Relaxed structures from a DFT study of these cases:
- an O vacancy with added 2 F near the interface of amorphous HfO2 on amorphous In3GaZn2O8
- an O vacancy near the interface of amorphous HfO2 on amorphous In3GaZn2O8

They can include metastable forms and reference structures, such as a clean host or a free molecule. Learned potentials proposed many of the starting structures, and made any amorphous part.

A periodic cell (F2Ga10Hf40In30O159Zn20, charge +2), relaxed in r2SCAN:
261
Lattice="11 0 0 0 11 0 0 0 26.6804" pbc="T T T"
O 7.898 0.95 0.028
O 4.338 5.731 0.334
In 1.718 9.255 0.269
O 5.058 0.013 0.538
Ga 0.842 4.083 0.747
O 3.463 8.255 0.74
O 10.511 5.396 0.917
In 9.637 1.829 0.963
Zn 5.042 1.891 1.069
O 0.39 7.793 1.143
O 6.992 5.316 1.445
Zn 6.918 7.415 1.445
O 7.432 9.619 1.487
O 8.857 7.339 1.626
In 9.649 9.384 1.807
O 0.576 2.616 1.92
O 0.728 10.204 1.939
In 1.878 0.952 2.017
O 1.936 5.037 2.011
In 4.842 9.5 1.967
In 3.66 6.495 2.114
Zn 7.213 0.43 2.166
In 8.88 5.251 2.338
O 3.563 2.168 2.408
Ga 0.733 6.456 2.411
O 9.226 0.392 2.488
O 6.395 2.265 2.537
Zn 5.92 4.117 2.46
O 9.125 3.188 2.78
O 5.385 7.607 2.769
O 3.148 10.419 2.984
Zn 3.02 3.79 3.308
O 2.123 7.318 3.317
O 4.596 5.012 3.492
O 5.832 10.711 3.509
O 10.518 5.888 3.673
Zn 4.311 0.888 3.794
In 1.581 9.232 3.759
O 10.3 9.089 3.913
Zn 7.737 2.383 3.974
In 10.991 3.414 3.959
O 0.707 1.296 4.243
O 7.901 5.613 4.249
In 9.978 0.129 4.528
In 5.794 6.572 4.649
In 9.26 7.374 4.664
O 1.867 3.872 4.846
O 7.297 8.077 4.9
O 8.045 0.691 4.982
In 6.669 9.945 5.3
O 3.575 1.413 5.447
O 7.101 3.07 5.716
O 9.829 3.678 5.657
O 3.907 6.908 5.735
Ga 8.126 4.638 5.849
O 1.905 9.192 5.824
In 1.595 1.343 6.179
In 2.663 5.266 6.183
O 4.769 9.741 6.33
O 6.312 5.461 6.354
O 10.756 0.086 6.526
O 9.922 7.962 6.541
Ga 3.435 8.455 6.6
Zn 5.534 3.574 6.825
Ga 4.297 0.458 6.858
In 7.672 1.394 7.022
Zn 0.342 9.196 6.967
O 7.484 10.325 7.19
O 1.071 5.59 7.434
O 5.594 1.6 7.45
O 3.856 4.186 7.465
O 8.814 5.346 7.453
In 10.626 4.038 7.641
O 2.756 0.415 7.838
O 0.905 2.345 7.919
Ga 9.15 7.108 7.928
O 9.137 2.329 8.115
Zn 6.451 6.091 8.133
O 3.025 8.091 8.415
In 10.429 0.59 8.568
O 6.377 4.068 8.741
O 7.56 7.599 8.755
O 0.614 9.74 8.868
Zn 1.434 6.698 8.981
In 7.087 9.734 9.117
Zn 2.19 2.042 9.348
O 10.418 7.057 9.262
In 2.717 9.965 9.429
Zn 5.459 1.32 9.489
In 4.39 4.466 9.514
O 7.317 1.009 9.623
In 8.1 3.494 9.648
O 4.937 10.384 9.588
O 9.166 10.033 9.722
O 10.132 4.326 9.752
O 5.381 6.396 9.767
O 4.05 2.487 9.924
O 2.725 5.621 10.175
Ga 10.596 8.808 10.27
O 10.562 1.175 10.538
In 3.783 7.369 10.643
O 2.361 0.543 10.713
O 1.322 7.809 10.729
Ga 9.829 5.963 10.789
In 7.038 7.107 11.077
In 8.598 0.578 11.226
O 1.694 3.009 11.169
O 8.038 5.288 11.166
O 6.652 9.159 11.167
O 9.207 7.705 11.34
O 8.556 2.72 11.537
In 10.653 3.066 11.512
O 3.477 9.167 11.558
Ga 5.113 10.155 11.582
Zn 0.881 0.42 11.925
In 3.585 1.999 11.978
O 5.427 0.94 12.143
In 2.02 4.855 12.062
O 10.989 9.675 12.072
O 4.038 4.111 12.233
O 10.879 5.238 12.172
O 5.327 6.936 12.451
In 1.507 8.29 12.76
Zn 8.073 4.074 12.857
O 10.743 1.536 13.124
In 9.276 8.792 13.135
O 8.29 10.72 13.077
Ga 4.593 5.479 13.291
O 2.709 6.501 13.304
O 2.465 0.961 13.487
O 5.194 9.978 13.624
F 7.405 2.245 13.741
F 6.306 4.543 13.719
O 10.815 7.471 13.848
Zn 5.886 8.179 13.921
O 1.17 3.901 13.954
O 7.735 7.741 13.991
Hf 6.395 0.574 14.244
Zn 3.376 10.401 14.346
O 9.112 4.625 14.381
Hf 10.953 5.555 14.396
Zn 9.587 0.78 14.515
Hf 1.104 2.008 14.723
O 2.242 8.787 14.695
O 5.064 2.005 15.055
O 4.325 5.364 15.124
O 0.395 10.996 15.371
O 8.058 0.269 15.481
Zn 8.226 6.737 15.506
Hf 3.111 7.067 15.481
O 10.262 2.421 15.583
O 4.906 8.059 15.616
Hf 5.719 3.893 15.765
O 1.453 5.924 15.86
O 2.386 2.413 16.225
O 9.935 5.965 16.246
O 5.795 10.861 16.186
O 7.008 5.369 16.341
O 3.046 10.778 16.271
O 7.379 2.757 16.398
Hf 9.102 3.903 16.433
Hf 1.281 9.794 16.666
Hf 4.294 1.231 16.868
O 7.604 7.941 17.029
Hf 5.787 8.981 17.186
O 4.661 3.439 17.338
O 2.483 7.885 17.317
Hf 7.752 0.912 17.358
O 10.767 8.309 17.357
O 0.056 4.083 17.542
Hf 0.572 6.424 17.652
O 9.464 10.692 17.703
Hf 1.941 3.336 17.922
O 8.572 4.656 18.24
O 9.201 2.091 18.253
Hf 7.031 6.054 18.318
Hf 9.008 8.817 18.334
O 5.902 1.286 18.354
O 5.263 7.412 18.374
O 4.457 9.931 18.51
O 7.19 10.034 18.511
O 1.254 10.705 18.467
O 3.325 1.924 18.675
O 2.116 5.199 18.696
O 0.845 2.154 19.138
Hf 10.446 0.569 19.264
O 5.941 4.852 19.329
Hf 10.009 3.681 19.442
Hf 3.563 8.174 19.368
Hf 5.222 3.024 19.462
O 10.634 5.874 19.487
O 8.294 7.193 19.482
O 1.451 7.735 19.747
O 9.982 9.473 20.007
Hf 5.865 10.711 20.044
Hf 2.474 0.692 20.095
O 6.8 2.474 20.529
Hf 1.493 5.797 20.642
O 3.594 6.579 20.628
O 4.486 1.049 20.734
O 9.787 1.957 20.726
O 8.693 4.51 20.748
O 2.688 9.724 20.731
O 5.048 9.042 20.9
O 0.609 0.193 21.016
O 0.461 4.005 21.035
O 4.253 3.7 21.138
Hf 9.258 6.361 21.14
Hf 0.674 9.081 21.203
O 7.311 10.665 21.381
O 2.274 1.934 21.726
O 0.07 6.984 21.878
Hf 7.478 3.498 22.028
Hf 0.294 2.159 22.095
O 8.009 7.628 22.102
Hf 4.373 5.507 22.203
O 6.388 5.213 22.389
O 2.241 5.65 22.531
Hf 3.883 9.141 22.596
Hf 4.131 2.158 22.657
Hf 8.184 9.544 22.676
O 1.942 8.568 22.826
O 10.197 9.413 22.81
O 4.184 0.037 23.125
O 8.83 5.364 23.1
O 6.174 2.367 23.281
O 8.878 2.613 23.313
O 4.776 7.373 23.273
O 4.018 4.066 23.617
O 0.587 0.679 23.739
O 0.426 3.258 23.824
Hf 7.244 6.591 23.808
Hf 1.341 6.869 23.834
O 7.25 8.653 24.275
O 8.591 10.924 24.291
O 3.208 1.845 24.568
Hf 9.717 4.201 24.558
Hf 7.495 1.72 24.714
Hf 10.495 10.251 24.703
O 6.122 0.189 24.946
O 10.916 5.911 24.907
O 3.729 9.201 24.871
O 5.745 5.797 25.004
O 2.792 6.304 25.061
Hf 4.115 0.121 25.27
Hf 1.17 1.893 25.281
O 0.575 8.502 25.251
O 8.052 3.505 25.543
O 8.386 6.278 25.515
Hf 3.865 4.307 25.59
Hf 4.471 7.38 25.597
Hf 7.279 9.874 26.069
O 10.836 0.561 26.223
O 10.604 3.122 26.209
O 9.284 9.142 26.232
O 5.313 3.139 26.334
O 2.174 3.512 26.29
Zn 6.765 4.713 26.313
Hf 10.028 7.111 26.355
O 2.38 0.315 26.523
O 6.032 8.291 26.578

A periodic cell (F2Ga10Hf40In30O159Zn20), relaxed in r2SCAN:
261
Lattice="11 0 0 0 11 0 0 0 26.6804" pbc="T T T"
O 4.349 5.717 0.316
In 1.729 9.248 0.265
O 5.062 10.995 0.509
Ga 0.849 4.075 0.733
O 3.478 8.247 0.719
O 10.519 5.386 0.898
In 9.63 1.825 0.954
Zn 5.077 1.869 1.065
O 0.411 7.779 1.119
O 7.002 5.296 1.432
Zn 6.92 7.392 1.415
O 7.429 9.633 1.468
O 8.868 7.336 1.574
In 9.636 9.383 1.802
O 0.591 2.609 1.903
O 0.729 10.194 1.92
In 1.88 0.944 2.023
O 1.949 5.037 1.982
In 4.867 9.499 1.958
In 3.673 6.486 2.098
Zn 7.239 0.403 2.253
In 8.895 5.263 2.323
O 3.577 2.156 2.394
Ga 0.751 6.454 2.396
O 9.252 0.396 2.488
O 6.423 2.259 2.51
Zn 5.948 4.108 2.485
O 9.145 3.193 2.744
O 5.395 7.601 2.747
O 3.152 10.403 2.955
Zn 3.039 3.782 3.296
O 2.14 7.32 3.294
O 4.603 5.014 3.471
O 5.822 10.698 3.528
O 10.534 5.908 3.656
In 1.581 9.229 3.749
Zn 4.3 0.869 3.798
O 10.303 9.087 3.892
Zn 7.778 2.391 3.955
In 10.998 3.402 3.951
O 0.722 1.289 4.237
O 7.921 5.639 4.205
In 9.993 0.12 4.546
In 5.796 6.603 4.638
In 9.277 7.375 4.682
O 1.867 3.902 4.807
O 7.317 8.107 4.866
O 8.059 0.691 4.966
In 6.678 9.959 5.322
O 3.564 1.395 5.439
O 9.835 3.692 5.627
O 7.106 3.084 5.651
O 3.892 6.925 5.715
Ga 8.12 4.657 5.814
O 1.904 9.209 5.803
In 1.599 1.354 6.2
In 2.622 5.298 6.169
O 6.336 5.49 6.293
O 4.775 9.734 6.337
O 10.775 0.102 6.535
O 9.957 8.015 6.531
Ga 3.423 8.464 6.604
Zn 5.52 3.583 6.751
Ga 4.295 0.453 6.867
In 7.649 1.449 7.015
Zn 0.385 9.225 7.01
O 7.493 10.377 7.193
O 5.578 1.611 7.428
O 3.814 4.153 7.379
O 8.854 5.412 7.37
O 1.073 5.608 7.471
In 10.604 4.066 7.649
O 2.751 0.415 7.833
O 0.914 2.384 7.916
Ga 9.183 7.149 7.916
O 9.147 2.365 8.068
Zn 6.517 6.127 8.063
O 2.956 8.127 8.39
In 10.413 0.626 8.572
O 6.422 4.104 8.656
O 7.586 7.643 8.699
O 0.593 9.767 8.913
Zn 1.455 6.745 9.018
In 7.054 9.731 9.084
In 4.427 4.548 9.34
O 10.415 7.081 9.274
Zn 2.18 2.165 9.381
Zn 5.397 1.39 9.477
In 2.715 9.993 9.456
O 7.291 1.213 9.619
O 5.353 6.475 9.602
O 4.949 10.454 9.555
In 8.063 3.439 9.681
O 9.12 10.076 9.694
O 10.072 4.348 9.754
O 4.069 2.636 10.032
O 2.805 5.619 10.216
Ga 10.54 8.813 10.285
O 10.482 1.238 10.526
O 2.311 0.622 10.684
Ga 9.796 5.974 10.803
In 3.829 7.364 10.75
O 1.287 7.786 10.805
O 1.641 3.104 11.127
In 6.948 7.098 11.069
O 6.665 9.195 11.111
In 8.531 0.611 11.179
O 7.995 5.307 11.152
O 9.159 7.713 11.342
In 10.63 3.109 11.547
O 3.435 9.246 11.481
O 8.538 2.762 11.626
Ga 5.112 10.134 11.567
Zn 0.791 0.396 11.857
In 3.488 1.904 12.018
In 2.111 4.891 12.051
O 10.873 9.694 12.066
O 5.368 0.897 12.195
O 10.882 5.258 12.193
O 5.214 6.964 12.283
In 1.341 8.304 12.824
Zn 7.974 4.179 12.862
O 3.628 3.716 13.031
O 8.142 10.763 13.015
O 10.728 1.568 13.148
In 9.112 8.846 13.123
O 2.366 0.835 13.535
O 2.201 6.423 13.528
O 5.141 9.855 13.619
F 7.4 2.187 13.806
F 6.286 4.522 13.789
Zn 5.708 7.937 13.833
O 10.633 7.574 13.944
O 7.62 7.738 13.994
O 1.099 3.852 14.112
Hf 6.298 0.461 14.21
Zn 9.194 1.117 14.31
O 9.145 4.629 14.372
Hf 10.965 5.647 14.372
Zn 3.363 10.347 14.354
Ga 2.863 3.909 14.688
O 2.217 8.776 14.736
Hf 0.888 1.6 14.818
O 5.055 1.953 15.059
O 4.032 5.114 15.441
Hf 3.071 6.984 15.448
O 0.31 10.803 15.446
O 7.959 0.22 15.481
Zn 8.213 6.726 15.46
O 4.882 7.881 15.62
O 10.17 2.313 15.674
Hf 5.793 3.883 15.685
O 2.376 2.624 16.048
O 1.425 5.832 15.953
O 5.654 10.727 16.136
O 6.968 5.384 16.335
O 9.927 5.97 16.259
O 2.907 10.915 16.274
O 7.415 2.757 16.406
Hf 9.145 3.9 16.397
Hf 1.308 9.688 16.718
Hf 4.354 1.187 16.864
O 7.603 7.891 17.029
Hf 5.78 8.896 17.14
Hf 7.786 0.891 17.337
O 4.76 3.308 17.327
O 2.465 7.85 17.311
O 10.747 8.267 17.409
O 0.024 4.054 17.573
Hf 0.519 6.389 17.684
O 9.453 10.654 17.726
Hf 1.901 3.322 17.917
O 8.558 4.613 18.224
O 5.93 1.21 18.346
O 9.173 2.028 18.342
Hf 7.032 6 18.316
Hf 8.975 8.783 18.342
O 5.255 7.373 18.383
O 4.433 9.879 18.473
O 7.165 9.973 18.479
O 1.232 10.637 18.511
O 3.278 1.879 18.61
O 2.11 5.117 18.735
O 0.822 2.112 19.12
Hf 10.419 0.527 19.291
O 5.919 4.824 19.336
Hf 5.227 2.986 19.424
Hf 9.973 3.635 19.449
Hf 3.566 8.133 19.356
O 10.621 5.835 19.515
O 8.285 7.153 19.486
O 1.445 7.689 19.746
O 9.951 9.434 20.035
Hf 5.857 10.66 20.001
Hf 2.462 0.654 20.066
O 6.801 2.452 20.509
O 3.583 6.54 20.625
O 4.479 1.018 20.681
O 8.675 4.49 20.747
Hf 1.484 5.757 20.659
O 2.688 9.691 20.722
O 9.786 1.92 20.768
O 5.04 8.997 20.876
O 0.61 0.159 21.027
O 0.452 3.968 21.041
O 4.256 3.668 21.12
Hf 9.254 6.336 21.145
Hf 0.672 9.05 21.194
O 7.298 10.629 21.347
O 2.278 1.905 21.697
O 0.07 6.956 21.888
Hf 7.462 3.47 22.014
Hf 0.304 2.131 22.1
O 8.005 7.615 22.091
Hf 4.379 5.474 22.184
O 6.391 5.196 22.38
O 2.242 5.623 22.539
Hf 4.131 2.13 22.629
Hf 3.883 9.117 22.576
Hf 8.191 9.532 22.656
O 1.944 8.546 22.816
O 10.204 9.386 22.809
O 4.193 0.014 23.094
O 8.836 5.361 23.093
O 6.166 2.342 23.261
O 8.87 2.609 23.306
O 4.777 7.352 23.258
O 4.021 4.039 23.602
O 0.597 0.659 23.737
O 0.426 3.238 23.822
Hf 7.246 6.585 23.803
Hf 1.341 6.854 23.834
O 7.258 8.65 24.256
O 8.6 10.922 24.254
O 3.203 1.819 24.538
Hf 9.716 4.191 24.55
Hf 7.501 1.708 24.704
Hf 10.492 10.237 24.697
O 3.732 9.187 24.849
O 6.124 0.177 24.923
O 10.918 5.897 24.901
O 5.747 5.778 24.989
O 2.795 6.289 25.055
O 0.581 8.493 25.241
Hf 4.12 0.108 25.251
Hf 1.173 1.874 25.281
O 8.047 3.506 25.525
O 8.39 6.277 25.498
Hf 3.872 4.293 25.575
Hf 4.477 7.369 25.585
Hf 7.278 9.879 26.073
O 10.838 0.549 26.214
O 10.604 3.11 26.2
O 9.285 9.143 26.213
O 5.31 3.111 26.307
O 2.179 3.499 26.27
Zn 6.753 4.692 26.311
Hf 10.029 7.11 26.351
O 2.385 0.306 26.505
O 6.04 8.274 26.548
O 7.919 0.95 26.658

A periodic cell (F2Ga10Hf40In30O159Zn20), relaxed in r2SCAN:
261
Lattice="11 0 0 0 11 0 0 0 26.6804" pbc="T T T"
O 7.894 0.938 0.01
In 1.727 9.231 0.249
O 4.336 5.699 0.331
O 5.048 10.986 0.531
Ga 0.844 4.058 0.735
O 3.462 8.231 0.75
In 9.626 1.81 0.944
O 10.521 5.376 0.91
Zn 5.06 1.863 1.05
O 0.407 7.768 1.13
O 6.981 5.283 1.436
Zn 6.918 7.383 1.41
O 7.427 9.607 1.473
O 8.865 7.322 1.62
In 9.637 9.383 1.787
O 0.577 2.597 1.912
O 0.735 10.181 1.921
In 1.878 0.928 2.008
O 1.934 5.01 2.009
In 4.863 9.482 1.968
In 3.653 6.473 2.101
Zn 7.224 0.397 2.2
In 8.878 5.24 2.304
O 3.562 2.147 2.383
Ga 0.732 6.435 2.397
O 9.243 0.391 2.49
O 6.38 2.245 2.53
Zn 5.912 4.099 2.473
O 9.122 3.178 2.747
O 5.385 7.581 2.753
O 3.155 10.396 2.982
Zn 3.013 3.758 3.295
O 2.121 7.284 3.328
O 4.571 4.996 3.489
O 5.838 10.683 3.54
O 10.528 5.863 3.664
In 1.586 9.21 3.744
Zn 4.328 0.877 3.772
Zn 7.756 2.349 3.937
In 10.968 3.408 3.937
O 10.311 9.085 3.875
O 0.722 1.293 4.234
O 7.909 5.637 4.188
In 10.008 0.114 4.532
In 5.785 6.59 4.624
In 9.252 7.378 4.619
O 1.853 3.818 4.846
O 7.291 8.089 4.906
O 8.076 0.673 4.984
In 6.686 9.956 5.344
O 3.602 1.446 5.415
O 7.115 3.064 5.639
O 9.831 3.68 5.646
O 3.898 6.92 5.746
Ga 8.115 4.645 5.78
O 1.889 9.166 5.817
In 2.626 5.284 6.124
In 1.619 1.495 6.162
O 6.311 5.448 6.261
O 4.765 9.747 6.359
O 10.783 0.158 6.54
O 9.887 8.097 6.457
Ga 3.422 8.468 6.602
Zn 5.515 3.546 6.732
Ga 4.302 0.488 6.834
In 7.698 1.453 6.999
Zn 0.344 9.26 6.981
O 7.512 10.377 7.224
O 3.804 4.135 7.344
O 8.828 5.458 7.323
O 5.626 1.583 7.428
O 1.078 5.601 7.435
In 10.559 4.121 7.67
O 2.75 0.481 7.792
Ga 9.136 7.207 7.837
O 0.896 2.44 7.931
Zn 6.502 6.076 8.017
O 9.12 2.43 8.131
O 2.994 8.126 8.435
In 10.45 0.693 8.554
O 6.404 4.075 8.642
O 7.549 7.627 8.697
Zn 1.512 6.764 8.919
O 0.665 9.818 8.889
O 10.463 7.276 9.072
In 7.08 9.798 9.142
In 4.351 4.48 9.328
Zn 2.168 2.127 9.38
In 2.774 10.065 9.397
Zn 5.474 1.361 9.479
O 5.372 6.388 9.608
O 4.938 10.436 9.588
O 7.345 1.113 9.709
In 8.016 3.458 9.732
O 9.15 10.064 9.74
O 10 4.558 9.808
O 4.061 2.532 9.895
O 2.784 5.638 10.237
Ga 10.595 8.898 10.191
O 10.581 1.259 10.498
In 3.875 7.359 10.633
O 2.334 0.595 10.706
Ga 10.405 6.195 10.762
In 7.094 7.033 10.871
O 0.959 7.492 10.887
O 6.549 9.034 11.078
O 1.768 3.109 11.186
In 8.678 0.627 11.29
O 9.108 7.454 11.305
O 7.139 4.968 11.464
O 3.359 9.136 11.454
O 8.672 2.771 11.563
In 10.743 3.118 11.575
Ga 5.085 10.105 11.594
Zn 0.847 0.384 11.927
In 3.574 1.922 11.965
O 10.888 9.645 11.997
O 5.399 0.88 12.14
O 10.953 5.194 12.239
O 4.161 3.961 12.348
In 2.228 4.842 12.257
O 5.215 6.862 12.342
Ga 5.542 5.068 12.426
In 1.356 8.29 12.841
Zn 8.196 3.938 12.989
O 8.15 10.608 12.989
O 10.744 1.512 13.121
In 9.101 8.707 13.057
O 2.49 0.927 13.517
O 2.328 6.506 13.486
F 7.335 2.175 13.641
O 5.157 9.873 13.581
O 10.638 7.502 13.892
Zn 5.776 8.021 13.897
O 1.204 3.866 13.998
F 6.452 4.554 13.954
O 7.627 7.601 13.966
Hf 6.373 0.501 14.227
O 9.19 4.606 14.424
Hf 0.015 5.589 14.428
Zn 3.359 10.35 14.367
Zn 9.68 0.686 14.646
Hf 1.095 1.987 14.732
O 2.191 8.787 14.728
O 5.081 1.987 15.097
O 4.231 5.28 15.289
O 8.039 0.245 15.44
Hf 3.121 6.904 15.431
O 0.404 10.932 15.381
Zn 8.21 6.672 15.513
O 4.86 8.019 15.612
O 10.32 2.396 15.655
Hf 5.586 3.938 15.825
O 1.431 5.862 15.951
O 2.393 2.369 16.247
O 5.768 10.798 16.168
O 9.935 5.941 16.283
O 3.046 10.734 16.303
O 7.402 2.742 16.397
Hf 9.142 3.845 16.448
O 6.942 5.36 16.403
Hf 1.303 9.716 16.648
Hf 4.286 1.191 16.864
O 7.596 7.914 17.016
Hf 5.77 8.926 17.164
Hf 7.74 0.904 17.32
O 2.485 7.829 17.348
O 4.607 3.395 17.435
O 10.759 8.277 17.375
O 0.065 4.066 17.618
Hf 0.557 6.397 17.702
O 9.449 10.661 17.683
Hf 1.953 3.297 17.938
O 5.899 1.244 18.348
O 9.193 2.042 18.283
O 8.569 4.609 18.262
Hf 7.022 5.995 18.347
Hf 8.986 8.788 18.318
O 5.257 7.366 18.384
O 4.449 9.873 18.524
O 7.176 9.992 18.503
O 1.248 10.64 18.481
O 3.309 1.851 18.69
O 2.126 5.154 18.753
Hf 10.44 0.525 19.247
O 0.845 2.102 19.153
Hf 3.529 8.114 19.306
O 5.938 4.806 19.389
Hf 5.206 2.969 19.471
Hf 9.996 3.634 19.452
O 10.621 5.832 19.54
O 8.296 7.164 19.485
O 1.411 7.678 19.748
O 9.963 9.438 20.007
Hf 5.873 10.668 20.031
Hf 2.465 0.624 20.082
O 6.798 2.424 20.536
O 4.491 1.009 20.737
O 9.786 1.901 20.742
Hf 1.48 5.747 20.658
O 3.579 6.575 20.651
O 2.69 9.654 20.72
O 8.695 4.474 20.782
O 5.081 9.024 20.931
O 0.608 0.14 21.02
O 4.232 3.661 21.146
O 0.461 3.954 21.058
Hf 9.25 6.332 21.14
Hf 0.662 9.037 21.189
O 7.327 10.652 21.37
O 2.276 1.876 21.722
O 0.056 6.948 21.911
Hf 7.455 3.462 22.02
Hf 0.3 2.11 22.078
O 7.992 7.603 22.102
Hf 4.369 5.474 22.186
O 6.38 5.188 22.394
O 2.239 5.612 22.547
Hf 4.121 2.116 22.645
Hf 3.88 9.1 22.566
Hf 8.174 9.52 22.664
O 1.929 8.536 22.823
O 10.184 9.383 22.81
O 8.822 5.356 23.124
O 4.172 10.992 23.124
O 6.157 2.336 23.287
O 8.856 2.59 23.313
O 4.763 7.341 23.289
O 4.014 4.036 23.614
O 0.592 0.638 23.741
O 0.417 3.212 23.819
Hf 7.236 6.573 23.811
Hf 1.331 6.843 23.826
O 7.242 8.636 24.274
O 8.583 10.905 24.283
Hf 9.717 4.167 24.541
O 3.199 1.811 24.559
Hf 7.486 1.7 24.713
Hf 10.484 10.224 24.691
O 6.111 0.164 24.944
O 10.906 5.883 24.907
O 3.698 9.169 24.885
O 5.738 5.766 25.005
O 2.777 6.275 25.072
O 0.563 8.476 25.247
Hf 4.106 0.087 25.258
Hf 1.166 1.862 25.274
O 8.059 3.486 25.547
O 8.369 6.286 25.533
Hf 3.864 4.281 25.578
Hf 4.46 7.352 25.588
Hf 7.269 9.856 26.071
O 10.826 0.54 26.216
O 10.607 3.102 26.205
O 9.281 9.127 26.229
O 5.316 3.105 26.309
O 2.176 3.482 26.283
Zn 6.758 4.682 26.306
Hf 10.027 7.094 26.349
O 2.373 0.294 26.516
O 6.016 8.269 26.566
